Relaxed structures from a DFT study of these cases:
- tricarbonyl(cycloheptatriene)molybdenum adsorbed on a full inhibitor layer of butylphosphonic acid (bound by BuPO3H2 + OH* → PC4H10O3* + H2O; 5.4 per nm²) on amorphous Al2O3 with 7.2 OH per nm²
- the reaction [C4H10O3P]* + Mo(cht)(CO)3 → [C4H10O3P]Mo(cht)(CO)2* + CO (Mo(cht)(CO)3 = tricarbonyl(cycloheptatriene)molybdenum) at a full inhibitor layer of butylphosphonic acid (bound by BuPO3H2 + OH* → PC4H10O3* + H2O; 5.4 per nm²) on amorphous Al2O3 with 7.2 OH per nm²
- the reaction Mo(cht)(CO)3 → Mo(cht)(CO)2* + CO (Mo(cht)(CO)3 = tricarbonyl(cycloheptatriene)molybdenum) at a full inhibitor layer of butylphosphonic acid (bound by BuPO3H2 + OH* → PC4H10O3* + H2O; 5.4 per nm²) on amorphous Al2O3 with 7.2 OH per nm²
- tricarbonyl(cycloheptatriene)molybdenum adsorbed on a full inhibitor layer of butylphosphonic acid (bound by BuPO3H2 + OH* → PC4H10O3* + H2O; 5.4 per nm²), less one molecule per cell, on amorphous Al2O3 with 7.2 OH per nm²
- the reaction [C4H10O3P]* + Mo(cht)(CO)3 → [C4H10O3P]Mo(cht)(CO)2* + CO (Mo(cht)(CO)3 = tricarbonyl(cycloheptatriene)molybdenum) at a full inhibitor layer of butylphosphonic acid (bound by BuPO3H2 + OH* → PC4H10O3* + H2O; 5.4 per nm²), less one molecule per cell, on amorphous Al2O3 with 7.2 OH per nm²

They can include metastable forms and reference structures, such as a clean host or a free molecule. Learned potentials proposed many of the starting structures, and made any amorphous part.

A slab (Al36C30H67MoO74P5), relaxed in r2SCAN+rVV10 with the first 52 atoms held:
213
Lattice="10.3634 0 0 -0.0736 10.699 0 0 0 35" pbc="T T F"
H 0.559 4.656 6
H 9.607 0.713 6.199
H 5.632 10.403 6.731
O 0.467 5.129 6.829
O 9.748 10.666 6.761
H 9.216 6.821 7.071
O 5.081 10.394 7.52
H 5.85 3.325 7.611
H 1.074 0.032 7.696
O 8.667 6.339 7.703
O 9.895 2.857 7.856
O 7.309 9.059 7.923
O 7.394 1.112 8.008
O 5.21 2.731 8.013
O 2.407 3.369 8.13
Al 9.449 4.684 8.081
Al 1.776 5.05 8.104
O 2.843 6.349 8.106
Al 8.641 10.293 8.097
O 1.708 0.529 8.281
Al 1.059 2.227 8.485
Al 5.694 1.061 8.626
O 7.882 4.029 8.639
O 9.609 8.793 8.656
Al 8.473 2.212 8.85
Al 5.698 9.097 8.78
Al 8.071 7.672 8.858
O 3.776 9.044 9.201
Al 3.864 3.176 9.336
O 0.419 4.942 9.326
O 9.387 0.712 9.424
Al 3.141 7.388 9.432
O 4.031 1.361 9.509
O 6.329 7.542 9.528
Al 2.936 10.63 9.5
O 5.972 10.427 9.972
Al 6.879 4.149 10.114
O 0.801 2.328 10.245
O 5.134 4.168 10.174
Al 10.305 8.272 10.16
O 1.593 7.613 10.329
O 9.011 7.104 10.36
O 7.605 2.534 10.503
O 2.728 4.054 10.619
Al 0.226 0.58 10.739
O 4.096 6.629 10.674
Al 0.954 4.024 10.781
O 1.936 10.629 10.955
O 7.274 5.504 11.122
Al 5.875 6.843 11.183
O 9.971 9.604 11.252
Al 4.009 4.947 11.604
Al 8.913 5.923 11.705
Al 5.866 10.232 11.697
O 10.039 4.513 11.928
Al 8.254 1.915 12.028
Al 1.999 7.265 12.103
O 6.244 8.495 12.172
O 9.902 1.353 12.271
O 4.412 0.18 12.373
O 7.184 0.536 12.532
O 4.6 3.427 12.57
O 2.463 5.61 12.607
O 5.243 5.898 12.628
O 0.301 7.447 12.683
Al 2.541 10.345 12.659
Al 10.087 9.151 12.911
Al 4.14 1.823 13.14
O 7.793 3.241 13.127
O 2.781 8.546 13.075
O 2.459 1.466 13.326
O 8.609 5.961 13.464
O 0.892 10.273 13.477
Al 6.099 3.557 13.551
Al 0.726 1.325 13.837
Al 6.997 8.54 13.803
Al 9.374 4.317 13.861
O 8.722 8.642 13.856
Al 6.871 0.78 14.298
O 5.565 1.944 14.256
Al 2.146 5.313 14.339
Al 5.023 6.109 14.326
O 10.252 2.791 14.436
Al 9.814 6.981 14.396
O 0.425 5.419 14.61
O 6.212 9.876 14.703
O 5.924 4.696 14.84
O 3.385 6.59 14.848
O 6.212 7.317 14.802
O 3.025 3.973 15.068
O 0.851 8.078 15.133
Al 2.652 8.244 15.058
O 8.251 1.041 15.239
O 3.458 9.941 15.229
O 8.337 4.023 15.645
H 2.794 10.584 15.57
O 1.091 0.717 15.708
Al 9.073 2.459 15.746
H 6.517 7.162 15.721
O 8.972 7.184 16.029
H 0.523 8.356 16
Al 5.088 9.914 16.069
H 8.823 10.462 16.198
P 3.45 3.591 16.523
Al 6.65 4.352 16.46
O 3.384 2.048 16.583
H 4.298 1.532 16.716
O 5.386 0.691 16.9
O 4.825 4.084 16.928
O 2.734 8.114 16.939
O 9.503 10.152 16.861
P 0.278 0.62 16.989
H 9.317 4.634 17.024
O 5.187 8.468 17.016
O 7.045 6.011 17.084
O 9.909 1.959 17.229
H 1.248 3.813 17.213
P 8.488 6.513 17.295
H 2.156 5.309 17.508
C 2.187 4.219 17.605
O 9.44 5.334 17.709
H 5.565 1.009 17.837
O 7.136 3.305 17.833
P 3.969 7.911 17.869
H 1.443 9.836 18.28
C 1.167 0.161 18.448
O 4.198 6.535 18.371
H 2.05 0.8 18.53
H 7.895 8.441 18.519
C 8.561 7.594 18.701
H 9.583 7.989 18.733
H 3.679 10.094 18.792
H 5.183 5.002 18.947
H 2.714 2.759 19.11
C 2.384 3.803 19.059
O 5.477 1.909 19.154
P 6.384 3.1 19.177
C 3.825 9.096 19.219
H 0.287 3.463 19.403
H 3.196 4.386 19.496
H 9.623 10.439 19.529
O 5.691 4.468 19.595
H 5.904 9.483 19.622
C 0.284 0.257 19.702
H 2.912 8.853 19.767
H 0.035 1.307 19.88
C 1.124 3.966 19.899
H 0.845 5.027 19.943
H 8.78 5.924 20.049
H 7.154 6.576 19.983
C 8.212 6.859 19.998
C 5.017 9.146 20.173
H 8.403 3.669 20.316
H 8.027 1.949 20.423
C 7.595 2.953 20.496
H 5.241 8.14 20.55
H 1.023 9.293 20.792
H 4.52 0.372 20.927
C 0.886 10.371 20.937
H 1.965 0.093 21.037
H 2.766 6.118 21.013
H 1.642 2.358 21.249
C 8.521 7.694 21.23
H 9.587 7.951 21.235
H 7.973 8.639 21.173
C 1.343 3.407 21.294
C 4.758 10.103 21.335
H 2.731 7.797 21.526
H 6.868 0.056 21.658
H 2.148 3.935 21.805
C 6.958 3.18 21.871
H 0.448 3.473 21.917
H 6.607 4.215 21.926
C 2.803 6.764 21.89
H 3.924 9.723 21.936
H 6.065 2.554 21.974
H 4.856 5.938 22.11
H 9.437 10.242 22.129
C 5.972 10.31 22.226
C 0.095 10.62 22.214
H 0.109 0.989 22.433
H 0.881 5.783 22.462
H 7.115 6.667 22.51
C 8.167 6.963 22.516
H 8.757 6.049 22.626
C 4.115 6.556 22.605
H 6.327 9.365 22.646
C 1.652 6.457 22.813
H 8.82 3.496 22.898
H 8.205 1.86 23.027
C 7.901 2.913 23.035
H 5.818 0.283 23.057
H 0.565 10.129 23.069
H 8.34 7.585 23.397
C 4.534 7.344 23.66
O 3.592 2.844 23.756
H 5.585 7.329 23.928
C 1.382 7.177 23.956
C 3.4 3.928 24.104
C 7.265 3.266 24.372
H 6.984 4.323 24.402
H 0.407 7.044 24.415
H 6.355 2.685 24.539
C 3.691 8.073 24.565
Mo 3.142 5.795 24.713
C 2.295 8 24.699
H 7.941 3.081 25.208
H 4.203 8.665 25.314
H 1.875 8.538 25.541
C 4.573 5.432 26.006
C 1.932 5.139 26.134
O 5.395 5.218 26.788
O 1.249 4.76 26.981

A slab (Al36C30H67MoO74P5), relaxed in r2SCAN+rVV10 with the first 52 atoms held:
213
Lattice="10.3634 0 0 -0.0736 10.699 0 0 0 35" pbc="T T F"
H 0.559 4.656 6
H 9.607 0.713 6.199
H 5.632 10.403 6.731
O 0.467 5.129 6.829
O 9.748 10.666 6.761
H 9.216 6.821 7.071
O 5.081 10.394 7.52
H 5.85 3.325 7.611
H 1.074 0.032 7.696
O 8.667 6.339 7.703
O 9.895 2.857 7.856
O 7.309 9.059 7.923
O 7.394 1.112 8.008
O 5.21 2.731 8.013
O 2.407 3.369 8.13
Al 9.449 4.684 8.081
Al 1.776 5.05 8.104
O 2.843 6.349 8.106
Al 8.641 10.293 8.097
O 1.708 0.529 8.281
Al 1.059 2.227 8.485
Al 5.694 1.061 8.626
O 7.882 4.029 8.639
O 9.609 8.793 8.656
Al 8.473 2.212 8.85
Al 5.698 9.097 8.78
Al 8.071 7.672 8.858
O 3.776 9.044 9.201
Al 3.864 3.176 9.336
O 0.419 4.942 9.326
O 9.387 0.712 9.424
Al 3.141 7.388 9.432
O 4.031 1.361 9.509
O 6.329 7.542 9.528
Al 2.936 10.63 9.5
O 5.972 10.427 9.972
Al 6.879 4.149 10.114
O 0.801 2.328 10.245
O 5.134 4.168 10.174
Al 10.305 8.272 10.16
O 1.593 7.613 10.329
O 9.011 7.104 10.36
O 7.605 2.534 10.503
O 2.728 4.054 10.619
Al 0.226 0.58 10.739
O 4.096 6.629 10.674
Al 0.954 4.024 10.781
O 1.936 10.629 10.955
O 7.274 5.504 11.122
Al 5.875 6.843 11.183
O 9.971 9.604 11.252
Al 4.009 4.947 11.604
Al 8.913 5.921 11.704
Al 5.871 10.237 11.699
O 10.035 4.512 11.921
Al 8.254 1.92 12.026
Al 2.003 7.26 12.104
O 6.255 8.501 12.176
O 9.902 1.355 12.271
O 4.414 0.182 12.375
O 7.191 0.537 12.542
O 4.593 3.431 12.575
O 2.476 5.606 12.614
O 5.248 5.903 12.619
O 0.306 7.446 12.683
Al 2.538 10.35 12.656
Al 10.089 9.145 12.917
Al 4.142 1.825 13.14
O 7.777 3.25 13.104
O 2.784 8.549 13.075
O 2.459 1.47 13.327
O 8.612 5.968 13.465
O 0.891 10.276 13.475
Al 6.093 3.567 13.556
Al 0.721 1.332 13.836
Al 7.012 8.55 13.806
Al 9.352 4.317 13.868
O 8.739 8.631 13.894
Al 6.88 0.799 14.308
O 5.563 1.95 14.261
Al 2.161 5.298 14.349
Al 5.024 6.136 14.309
O 10.243 2.797 14.434
Al 9.838 6.956 14.404
O 0.442 5.4 14.587
O 6.229 9.887 14.711
O 5.879 4.712 14.836
O 3.392 6.594 14.842
O 6.226 7.326 14.8
Al 2.656 8.245 15.043
O 3.032 3.977 15.13
O 0.861 8.075 15.126
O 3.465 9.94 15.243
O 8.242 1.082 15.274
O 8.269 4.018 15.583
H 2.801 10.59 15.568
O 1.093 0.736 15.698
H 6.536 7.132 15.713
Al 9.083 2.51 15.767
H 0.554 8.289 16.017
O 9.105 7.042 16.097
Al 5.101 9.914 16.07
H 8.794 10.559 16.178
Al 6.659 4.37 16.426
O 3.392 2.017 16.605
P 3.483 3.562 16.565
H 4.304 1.514 16.741
O 9.474 10.202 16.831
O 5.418 0.68 16.916
O 2.724 8.081 16.927
P 0.274 0.638 16.974
O 4.887 4.001 16.954
O 5.174 8.462 17.008
O 7.017 6.044 17.055
O 9.932 1.989 17.238
H 1.293 3.87 17.298
P 8.458 6.511 17.351
H 2.299 5.289 17.641
C 2.262 4.196 17.692
H 5.63 1.016 17.829
O 7.271 3.463 17.903
P 3.959 7.892 17.852
H 8.735 4.494 18.031
O 9.27 5.322 17.988
H 7.798 8.589 18.161
H 1.403 9.803 18.242
C 1.167 0.14 18.418
O 4.213 6.52 18.36
H 2.072 0.746 18.487
C 8.447 7.81 18.572
H 9.457 8.232 18.58
H 3.626 10.064 18.782
H 5.239 5.099 19.002
O 5.569 2.012 19.138
C 2.444 3.723 19.133
H 2.562 2.635 19.16
P 6.462 3.203 19.22
C 3.801 9.07 19.203
H 0.339 3.792 19.549
H 3.367 4.133 19.546
H 5.895 9.419 19.506
H 9.627 10.476 19.522
O 5.768 4.567 19.643
C 0.306 0.263 19.684
H 2.907 8.81 19.777
H 0.092 1.322 19.863
H 7.127 6.758 19.933
C 1.272 4.134 20.01
H 1.216 5.228 20.034
C 8.004 7.413 19.985
C 5.025 9.124 20.106
H 8.153 2.053 20.384
H 9.406 5.822 20.392
C 7.653 3.014 20.549
H 8.415 3.797 20.476
H 5.242 8.124 20.496
H 7.672 8.322 20.493
H 1.096 9.296 20.729
C 9.083 6.761 20.842
H 4.67 0.39 20.858
H 9.971 7.408 20.856
C 0.903 10.36 20.913
H 1.957 0.127 21.06
C 4.854 10.103 21.259
H 1.368 2.492 21.425
C 1.388 3.585 21.422
H 2.88 7.377 21.403
H 6.934 10.629 21.526
H 4.763 6.016 21.769
H 6.126 2.367 21.937
C 6.983 3.049 21.925
H 2.326 3.893 21.886
H 4.015 9.774 21.879
H 0.567 3.937 22.053
H 6.578 4.052 22.085
H 9.465 9.992 22.069
C 6.11 10.205 22.11
C 0.058 10.513 22.169
H 7.671 5.937 22.262
C 8.592 6.527 22.264
C 2.856 6.769 22.3
H 10.281 0.866 22.366
C 3.982 5.966 22.521
H 6.424 9.223 22.47
H 8.37 7.469 22.773
H 8.237 1.642 22.942
H 9.33 5.991 22.864
H 1.107 7.813 22.917
H 6.03 0.141 22.985
H 8.853 3.284 22.961
H 0.572 10.118 23.048
C 7.937 2.688 23.055
C 1.733 6.963 23.17
H 5.292 4.825 23.746
C 4.262 5.155 23.669
H 1.505 4.162 24.147
C 7.327 2.901 24.434
C 1.45 6.318 24.36
Mo 3.683 7.303 24.448
C 3.455 9.257 24.37
O 3.361 10.411 24.363
H 6.373 2.375 24.527
H 7.148 3.963 24.624
C 5.587 7.728 24.72
C 3.448 4.889 24.753
C 1.941 4.951 24.771
H 0.63 6.733 24.935
O 6.694 8.011 24.896
H 7.985 2.534 25.223
H 3.923 4.379 25.583
H 1.606 4.763 25.791
C 3.401 7.401 26.409
O 3.199 7.403 27.542

A slab (Al36C20H59O71P5), relaxed in r2SCAN+rVV10 with the first 52 atoms held:
191
Lattice="10.3634 0 0 -0.0736 10.699 0 0 0 32.5" pbc="T T F"
H 0.559 4.656 6
H 9.607 0.713 6.199
H 5.632 10.403 6.731
O 0.467 5.129 6.829
O 9.748 10.666 6.761
H 9.216 6.821 7.071
O 5.081 10.394 7.52
H 5.85 3.325 7.611
H 1.074 0.032 7.696
O 8.667 6.339 7.703
O 9.895 2.857 7.856
O 7.309 9.059 7.923
O 7.394 1.112 8.008
O 5.21 2.731 8.013
O 2.407 3.369 8.13
Al 9.449 4.684 8.081
Al 1.776 5.05 8.104
O 2.843 6.349 8.106
Al 8.641 10.293 8.097
O 1.708 0.529 8.281
Al 1.059 2.227 8.485
Al 5.694 1.061 8.626
O 7.882 4.029 8.639
O 9.609 8.793 8.656
Al 8.473 2.212 8.85
Al 5.698 9.097 8.78
Al 8.071 7.672 8.858
O 3.776 9.044 9.201
Al 3.864 3.176 9.336
O 0.419 4.942 9.326
O 9.387 0.712 9.424
Al 3.141 7.388 9.432
O 4.031 1.361 9.509
O 6.329 7.542 9.528
Al 2.936 10.63 9.5
O 5.972 10.427 9.972
Al 6.879 4.149 10.114
O 0.801 2.328 10.245
O 5.134 4.168 10.174
Al 10.305 8.272 10.16
O 1.593 7.613 10.329
O 9.011 7.104 10.36
O 7.605 2.534 10.503
O 2.728 4.054 10.619
Al 0.226 0.58 10.739
O 4.096 6.629 10.674
Al 0.954 4.024 10.781
O 1.936 10.629 10.955
O 7.274 5.504 11.122
Al 5.875 6.843 11.183
O 9.971 9.604 11.252
Al 4.009 4.947 11.604
Al 8.912 5.923 11.703
Al 5.87 10.233 11.698
O 10.039 4.515 11.927
Al 8.254 1.917 12.028
Al 2.001 7.263 12.105
O 6.247 8.497 12.176
O 9.902 1.353 12.27
O 4.414 0.179 12.373
O 7.188 0.536 12.538
O 4.597 3.428 12.573
O 2.465 5.607 12.612
O 5.244 5.898 12.627
O 0.305 7.451 12.687
Al 2.543 10.344 12.657
Al 10.087 9.154 12.911
Al 4.144 1.821 13.139
O 7.79 3.242 13.125
O 2.785 8.545 13.076
O 2.463 1.467 13.322
O 8.61 5.967 13.462
O 0.895 10.274 13.473
Al 6.097 3.557 13.55
Al 0.728 1.329 13.83
Al 6.998 8.546 13.809
Al 9.372 4.323 13.864
O 8.724 8.648 13.859
Al 6.878 0.785 14.306
O 5.566 1.944 14.257
Al 2.147 5.306 14.346
Al 5.025 6.112 14.324
O 10.25 2.793 14.426
Al 9.817 6.985 14.395
O 0.426 5.423 14.611
O 6.214 9.882 14.713
O 5.923 4.699 14.837
O 3.387 6.586 14.846
O 6.207 7.324 14.808
O 3.013 3.971 15.102
O 0.856 8.081 15.141
Al 2.657 8.239 15.06
O 3.457 9.937 15.235
O 8.249 1.048 15.265
O 8.348 4.038 15.628
H 2.79 10.583 15.564
O 1.1 0.729 15.687
Al 9.078 2.471 15.745
H 6.512 7.17 15.726
O 8.969 7.19 16.024
H 0.529 8.36 16.008
Al 5.086 9.924 16.076
H 8.848 10.476 16.258
Al 6.657 4.351 16.449
O 3.356 2.052 16.633
P 3.449 3.592 16.555
H 4.274 1.528 16.746
O 5.359 0.7 16.913
O 4.842 4.055 16.93
O 2.759 8.096 16.943
O 9.543 10.188 16.913
P 0.318 0.662 16.987
H 9.333 4.646 17.006
O 5.206 8.493 17.041
O 7.053 6.005 17.088
O 9.947 1.999 17.218
H 1.257 3.86 17.28
P 8.493 6.516 17.292
H 2.197 5.347 17.498
C 2.208 4.261 17.643
O 9.45 5.338 17.701
H 5.56 1.015 17.846
O 7.163 3.273 17.791
P 3.999 7.869 17.861
O 4.265 6.476 18.288
H 1.479 9.899 18.315
C 1.259 0.249 18.427
H 2.171 0.852 18.418
H 7.911 8.452 18.504
C 8.582 7.609 18.687
H 9.602 8.01 18.691
H 5.26 5.012 18.941
H 3.599 9.969 18.923
C 2.402 3.934 19.121
O 5.513 1.912 19.166
P 6.437 3.09 19.152
H 2.483 2.851 19.263
C 3.823 8.962 19.284
H 3.343 4.358 19.468
H 0.318 4.044 19.647
O 5.783 4.472 19.575
H 5.911 9.374 19.615
H 9.777 10.645 19.636
C 0.446 0.474 19.709
H 0.208 1.539 19.796
H 1.177 5.559 19.8
H 2.951 8.619 19.849
C 1.266 4.48 19.977
H 7.204 6.63 20.027
C 8.264 6.9 20.005
H 8.823 5.961 20.058
H 8.488 3.638 20.242
C 5.045 9.038 20.198
H 8.102 1.92 20.345
C 7.68 2.927 20.438
H 5.287 8.042 20.585
H 4.594 0.285 20.918
H 1.333 9.64 20.868
C 1.189 0.011 20.954
H 2.161 0.514 21.002
H 8.109 8.718 21.141
C 8.621 7.754 21.213
H 9.696 7.973 21.192
C 4.81 10.018 21.345
C 1.491 4.212 21.458
H 1.57 3.139 21.654
H 6.859 10.634 21.655
C 7.082 3.147 21.829
H 2.419 4.674 21.802
H 6.182 2.533 21.941
H 6.754 4.187 21.909
H 3.965 9.665 21.949
H 0.673 4.603 22.069
C 0.402 0.27 22.228
C 6.029 10.218 22.233
H 9.726 10.456 22.204
H 0.205 1.336 22.357
C 8.259 7.067 22.522
H 8.776 6.108 22.614
H 7.186 6.866 22.57
H 6.363 9.277 22.676
H 8.989 3.378 22.796
H 8.311 1.768 22.925
H 5.892 0.215 23.048
C 8.053 2.831 22.958
H 0.87 10.62 23.109
H 8.527 7.677 23.387
C 7.48 3.18 24.324
H 7.25 4.247 24.389
H 6.553 2.633 24.509
H 8.176 2.938 25.129

A slab (Al36C30H67MoO74P5), relaxed in r2SCAN+rVV10 with the first 52 atoms held:
213
Lattice="10.3634 0 0 -0.0736 10.699 0 0 0 35" pbc="T T F"
H 0.559 4.656 6
H 9.607 0.713 6.199
H 5.632 10.403 6.731
O 0.467 5.129 6.829
O 9.748 10.666 6.761
H 9.216 6.821 7.071
O 5.081 10.394 7.52
H 5.85 3.325 7.611
H 1.074 0.032 7.696
O 8.667 6.339 7.703
O 9.895 2.857 7.856
O 7.309 9.059 7.923
O 7.394 1.112 8.008
O 5.21 2.731 8.013
O 2.407 3.369 8.13
Al 9.449 4.684 8.081
Al 1.776 5.05 8.104
O 2.843 6.349 8.106
Al 8.641 10.293 8.097
O 1.708 0.529 8.281
Al 1.059 2.227 8.485
Al 5.694 1.061 8.626
O 7.882 4.029 8.639
O 9.609 8.793 8.656
Al 8.473 2.212 8.85
Al 5.698 9.097 8.78
Al 8.071 7.672 8.858
O 3.776 9.044 9.201
Al 3.864 3.176 9.336
O 0.419 4.942 9.326
O 9.387 0.712 9.424
Al 3.141 7.388 9.432
O 4.031 1.361 9.509
O 6.329 7.542 9.528
Al 2.936 10.63 9.5
O 5.972 10.427 9.972
Al 6.879 4.149 10.114
O 0.801 2.328 10.245
O 5.134 4.168 10.174
Al 10.305 8.272 10.16
O 1.593 7.613 10.329
O 9.011 7.104 10.36
O 7.605 2.534 10.503
O 2.728 4.054 10.619
Al 0.226 0.58 10.739
O 4.096 6.629 10.674
Al 0.954 4.024 10.781
O 1.936 10.629 10.955
O 7.274 5.504 11.122
Al 5.875 6.843 11.183
O 9.971 9.604 11.252
Al 4.009 4.947 11.604
Al 8.893 5.913 11.677
Al 5.811 10.247 11.705
O 10.031 4.481 11.892
Al 8.155 1.956 12.091
Al 2.022 7.287 12.1
O 6.216 8.513 12.189
O 9.828 1.393 12.26
O 4.346 0.198 12.382
O 2.465 5.611 12.534
O 7.112 0.547 12.557
O 4.561 3.449 12.651
O 5.264 5.9 12.654
O 0.316 7.457 12.66
Al 2.473 10.375 12.666
Al 10.061 9.141 12.897
O 2.753 8.583 13.105
Al 4.055 1.838 13.164
O 7.675 3.245 13.244
O 2.356 1.477 13.358
O 8.666 5.884 13.432
O 0.824 10.291 13.446
Al 9.607 4.337 13.711
Al 0.524 1.343 13.822
Al 5.998 3.528 13.79
Al 6.995 8.545 13.814
O 8.722 8.587 13.832
Al 6.814 0.79 14.329
O 5.439 1.873 14.325
Al 2.241 5.279 14.264
Al 9.863 6.957 14.318
Al 5.081 6.087 14.377
O 10.079 2.833 14.512
O 0.541 5.43 14.465
O 3.408 6.566 14.731
O 6.295 7.281 14.828
O 6.271 9.853 14.784
O 2.917 3.843 15.018
O 5.732 4.652 15.089
Al 2.686 8.189 15.057
O 8.225 1.141 15.195
O 0.88 8.056 15.164
O 3.598 9.776 15.413
O 0.775 0.704 15.602
H 6.768 7.011 15.643
H 3.119 10.596 15.62
O 8.967 6.905 15.862
H 1.99 1.387 15.957
Al 8.768 2.657 16.002
H 0.54 8.2 16.056
H 8.523 10.58 16.057
Al 5.243 9.809 16.235
O 2.921 1.659 16.259
O 9.155 4.438 16.295
P 3.121 3.204 16.414
O 7.101 3.014 16.719
O 9.167 10.091 16.691
H 6.603 2.181 16.842
P 10.342 0.479 16.9
P 8.67 5.787 16.858
O 2.88 7.77 16.921
O 4.482 3.312 17.01
H 0.904 3.77 16.989
O 5.758 0.52 17.094
Al 5.885 4.455 17.113
O 7.173 5.763 17.128
O 4.613 5.924 17.207
O 5.293 8.359 17.187
O 9.728 1.817 17.322
C 1.873 3.869 17.483
H 2.095 4.942 17.548
P 4.195 7.328 17.599
H 1.25 9.465 17.781
H 2.045 0.34 18.033
H 5.505 0.743 17.996
H 9.55 7.469 18.129
C 1.026 10.494 18.088
H 0.198 6.048 18.275
C 9.524 6.388 18.315
H 1.78 2.154 18.79
C 1.883 3.236 18.87
O 5.966 4.163 18.993
H 2.847 3.418 19.343
H 10.166 3.479 19.3
H 2.004 6.8 19.38
C 4.041 7.449 19.377
H 9.895 9.926 19.503
H 7.562 10.177 19.465
C 0.441 10.528 19.485
H 7.825 6.395 19.606
H 3.91 8.504 19.643
H 0.207 0.849 19.726
C 0.762 3.778 19.738
H 0.797 4.867 19.713
H 3.168 5.531 19.739
C 8.892 6.162 19.676
H 5.013 7.132 19.77
C 2.92 6.574 19.937
H 8.958 5.112 19.96
H 1.742 9.017 20.217
H 8.483 1.516 20.251
O 5.87 1.964 20.346
P 5.768 3.471 20.329
H 9.285 8.089 20.498
C 1.411 10.013 20.523
C 7.671 10.257 20.543
H 2.311 10.642 20.54
H 0.287 7.009 20.562
C 9.57 7.055 20.709
O 4.303 3.854 20.838
H 6.632 8.427 20.758
C 8.348 0.766 21.028
H 7.099 5.23 21.113
C 0.855 3.344 21.187
H 0.907 2.257 21.287
C 7.104 9.231 21.315
C 2.646 6.77 21.431
H 3.997 3.252 21.545
H 7.833 3.688 21.455
C 6.893 4.243 21.519
H 1.745 3.77 21.649
H 2.239 7.766 21.594
H 1.859 6.068 21.727
H -0.006 3.691 21.762
H 10.129 9.526 21.819
C 0.76 9.965 21.892
Mo 6.179 0.482 22.021
H 4.689 7.192 22.026
C 9.262 6.715 22.156
H 0.711 0.273 22.288
C 8.611 1.179 22.309
C 3.84 6.585 22.349
C 4.426 10.304 22.25
H 8.975 2.193 22.409
H 4.153 5.548 22.373
H 9.633 5.718 22.401
H 8.191 6.732 22.365
H 1.343 9.401 22.614
O 3.517 9.645 22.581
C 6.93 9.195 22.726
H 9.74 7.423 22.836
C 6.435 4.39 22.984
C 3.071 2.275 23.099
H 6.092 5.417 23.129
H 6.281 8.404 23.091
H 5.567 3.761 23.197
H 3.596 6.903 23.364
C 8.626 0.351 23.563
C 7.315 10.193 23.644
C 5.646 1.326 23.698
H 9.47 10.458 23.66
O 2.459 1.653 23.814
H 8.439 4.599 23.752
H 7.715 3.029 24.045
C 7.506 4.1 24.03
H 8.617 1.033 24.417
H 6.93 10.041 24.647
O 5.433 1.667 24.792
C 7.073 4.557 25.416
H 6.909 5.637 25.435
H 6.142 4.068 25.709
H 7.826 4.319 26.169
